Relaxed structures from a DFT study of Si on La's site in La2O3 (P-3m1)

They can include metastable forms, forms that only their symmetry keeps from distorting, and reference structures, such as a clean host or a free molecule. Many lattices were held, and may come from another functional. Learned potentials proposed many of the starting structures, and made any amorphous part.

A supercell with the defect (47 La, 72 O and 1 Si atoms, charge -1), relaxed in r2SCAN:
120
Lattice="0 13.6321 0 11.8057 -6.816 0 0 -6.816 -12.254" pbc="T T T"
O 4.27 -7.079 -12.165
O 7.936 -6.863 -12.206
O 5.877 -3.417 -12.211
O 1.914 -2.939 -12.176
O 0.008 0.009 -12.241
O 7.911 0.001 -12.242
La 0.067 -4.471 -10.753
La 3.906 -4.523 -10.829
La 5.907 -1.166 -10.774
La 9.84 -1.162 -10.762
La 2.064 5.764 -10.792
La 5.931 -7.973 -10.727
La 9.84 -7.936 -10.742
La 7.842 -4.575 -10.746
La 11.799 -4.514 -10.724
La 1.959 -1.057 -10.712
La 7.904 2.209 -10.737
La 3.972 2.284 -10.715
O 7.926 -9.178 -10.116
O 5.876 -5.655 -10.08
O 9.846 -5.663 -10.079
O 3.935 -2.251 -10.092
O 7.902 -2.304 -10.132
O 5.921 1.122 -10.091
O 9.919 1.127 -10.118
O 1.971 1.262 -10.086
O 0.061 4.591 -10.144
O 11.789 -9.065 -10.021
O 1.984 -5.608 -10.021
O 3.921 4.529 -10.034
O 5.971 -1.182 -8.387
O 1.996 5.773 -8.369
O 5.941 -7.953 -8.262
O 9.775 -7.954 -8.325
O 3.946 -4.51 -8.324
O 7.848 -4.549 -8.284
O 9.841 -1.152 -8.338
O 7.913 2.219 -8.309
O 0 2.28 -8.258
O 0.001 -4.522 -8.242
O 1.946 -1.044 -8.205
O 3.962 2.262 -8.229
La 7.898 -2.276 -7.653
La 3.952 -2.225 -7.657
La 0.071 4.585 -7.676
La 11.771 -9.048 -7.619
La 5.863 -5.672 -7.649
La 9.824 -5.694 -7.628
La 5.924 1.07 -7.622
La 9.867 1.102 -7.648
La 1.992 1.215 -7.55
La 7.867 4.489 -7.644
La 3.908 4.576 -7.623
La 2.008 8.001 -7.638
O 1.939 3.704 -6.292
O 4.223 -0.169 -6.236
O 7.901 -0.071 -6.156
O 3.936 6.873 -6.172
O 11.527 -6.912 -6.127
O 5.862 -3.382 -6.068
O 9.846 -3.448 -6.079
O 1.984 -3.325 -6.094
O 11.778 -0.074 -6.1
O 5.943 3.368 -6.094
O 9.802 3.413 -6.095
O 7.873 -6.815 -6.048
O 2.009 1.166 -4.925
La 1.909 -1.118 -4.656
La 9.777 -7.965 -4.618
La 7.846 -4.557 -4.609
La 11.772 -4.616 -4.649
La 3.911 -4.473 -4.602
La 5.902 -1.176 -4.627
La 9.871 -1.2 -4.593
La 7.872 2.243 -4.602
La 4.022 2.305 -4.598
La 11.781 2.267 -4.627
La 1.931 5.694 -4.646
La 5.891 5.703 -4.611
O 5.936 1.082 -3.978
O 9.839 1.091 -3.956
O 3.908 4.593 -4.023
O 1.959 7.995 -4
O 9.812 -5.665 -3.894
O 7.909 -2.301 -3.939
O 3.814 -2.174 -3.862
O 0.02 4.391 -3.878
O 7.803 4.503 -3.932
O 11.801 4.526 -3.937
O 5.861 7.968 -3.945
O 4.077 2.363 -2.28
O 5.938 -1.184 -2.202
O 11.787 2.239 -2.197
O 9.755 5.632 -2.194
O 1.937 5.735 -2.24
O 3.913 9.146 -2.187
O 7.824 -4.546 -2.145
O 9.888 -1.181 -2.145
O 1.679 -0.632 -2.126
O 0.279 1.799 -2.11
O 7.861 2.227 -2.133
O 5.864 5.69 -2.14
La 9.756 -5.732 -1.509
La 7.88 -2.278 -1.51
La 3.914 -2.183 -1.463
La 5.826 1.099 -1.527
La 9.841 1.086 -1.504
La 0.084 4.469 -1.473
La 3.859 4.515 -1.541
La 7.808 4.5 -1.516
La 11.732 4.495 -1.526
La 1.972 7.972 -1.526
La 5.832 7.978 -1.501
Si 1.216 0.713 -1.15
O 11.673 6.739 -0.215
O 9.988 -3.494 -0.084
O 1.963 10.382 -0.139
O 9.888 3.41 -0.023
O 3.907 6.925 -0.005
O 5.84 10.226 -0.011

A supercell with the defect (47 La, 72 O and 1 Si atoms, charge +1), relaxed in r2SCAN:
120
Lattice="0 13.6321 0 11.8057 -6.816 0 0 -6.816 -12.254" pbc="T T T"
O 4.267 -6.99 -12.161
O 1.967 -3.011 -12.185
O 11.471 -0.172 -12.163
La 9.872 -7.947 -10.765
La 0.008 -4.559 -10.787
La 3.928 -4.56 -10.788
La 11.763 -4.5 -10.766
La 5.871 -1.131 -10.766
La 3.98 2.318 -10.764
La 1.969 5.711 -10.803
La 5.933 -7.956 -10.728
La 7.847 -4.579 -10.745
La 1.969 -1.111 -10.744
La 9.81 -1.139 -10.727
La 7.894 2.237 -10.745
O 1.969 1.251 -10.152
O 7.954 -9.141 -10.12
O 11.782 -9.106 -10.062
O 1.967 -5.669 -10.145
O 9.829 -5.678 -10.116
O 3.96 -2.291 -10.063
O 7.788 -2.324 -10.117
O 5.913 1.138 -10.117
O 0.022 4.543 -10.061
O 3.916 4.543 -10.06
O 5.901 -5.652 -10.029
O 9.84 1.165 -10.027
O 9.831 -7.943 -8.321
O 0.016 -4.563 -8.287
O 3.921 -4.564 -8.287
O 7.865 -4.547 -8.275
O 11.783 -4.538 -8.305
O 1.968 -1.099 -8.264
O 5.909 -1.126 -8.32
O 3.959 2.278 -8.305
O 7.876 2.27 -8.275
O 1.969 5.717 -8.325
O 5.945 -7.958 -8.242
O 9.797 -1.143 -8.241
La 11.788 -9.099 -7.673
La 9.823 -5.691 -7.656
La 3.95 -2.284 -7.675
La 5.92 1.125 -7.656
La 1.97 1.183 -7.724
La 0.012 4.573 -7.671
La 3.924 4.573 -7.67
La 5.892 -5.676 -7.619
La 7.837 -2.285 -7.64
La 9.85 1.142 -7.619
La 7.905 4.531 -7.64
La 1.969 7.953 -7.643
O 1.969 3.418 -6.179
O 7.952 -6.794 -6.064
O 11.777 -6.797 -6.129
O 9.873 -3.456 -6.083
O 1.969 -3.35 -6.108
O 5.86 -3.366 -6.11
O 3.964 0.022 -6.128
O 7.789 0.022 -6.064
O 5.868 3.359 -6.081
O 9.88 3.45 -6.113
O 0.018 6.773 -6.091
O 3.917 6.77 -6.091
La 11.761 -4.522 -4.783
La 1.967 -1.167 -4.808
La 3.981 2.294 -4.782
La 9.837 -7.94 -4.62
La 7.902 -4.568 -4.578
La 3.938 -4.503 -4.581
La 5.902 -1.125 -4.62
La 9.863 -1.149 -4.586
La 7.836 2.248 -4.578
La 11.802 2.312 -4.581
La 1.969 5.695 -4.624
La 5.877 5.666 -4.585
O 1.968 1.142 -4.104
O 7.891 -2.287 -3.963
O 9.841 1.137 -3.95
O 7.851 4.529 -3.963
O 1.968 7.99 -3.963
O 5.898 7.952 -3.95
O 9.929 -5.629 -3.885
O 0.09 -2.21 -3.91
O 3.843 -2.208 -3.909
O 5.812 1.185 -3.885
O 0.008 4.454 -3.913
O 3.927 4.454 -3.911
Si 1.967 1.144 -2.422
O 5.94 -1.158 -2.228
O 1.968 5.735 -2.235
O 9.801 5.659 -2.23
O 7.898 -4.568 -2.139
O 9.871 -1.154 -2.147
O 1.966 -0.471 -2.089
O 0.566 1.955 -2.098
O 3.368 1.954 -2.096
O 7.841 2.248 -2.139
O 11.802 2.32 -2.144
O 5.871 5.662 -2.145
O 3.939 9.138 -2.144
La 9.921 -5.729 -1.474
La 7.884 -2.284 -1.527
La 3.933 -2.161 -1.485
La 5.818 1.085 -1.474
La 9.84 1.137 -1.51
La 0.091 4.499 -1.486
La 3.844 4.501 -1.484
La 7.859 4.532 -1.526
La 1.968 7.981 -1.523
La 5.899 7.952 -1.509
La 0.001 11.47 -1.486
O 10.039 -3.529 -0.116
O 5.703 3.286 -0.114
O 1.968 10.483 -0.135
O 5.877 -3.376 -0.007
O 7.828 0.002 -0.003
O 9.864 3.439 -0.008
O 0.009 6.786 -0.018
O 3.926 6.785 -0.019
O 7.915 6.817 -0.003
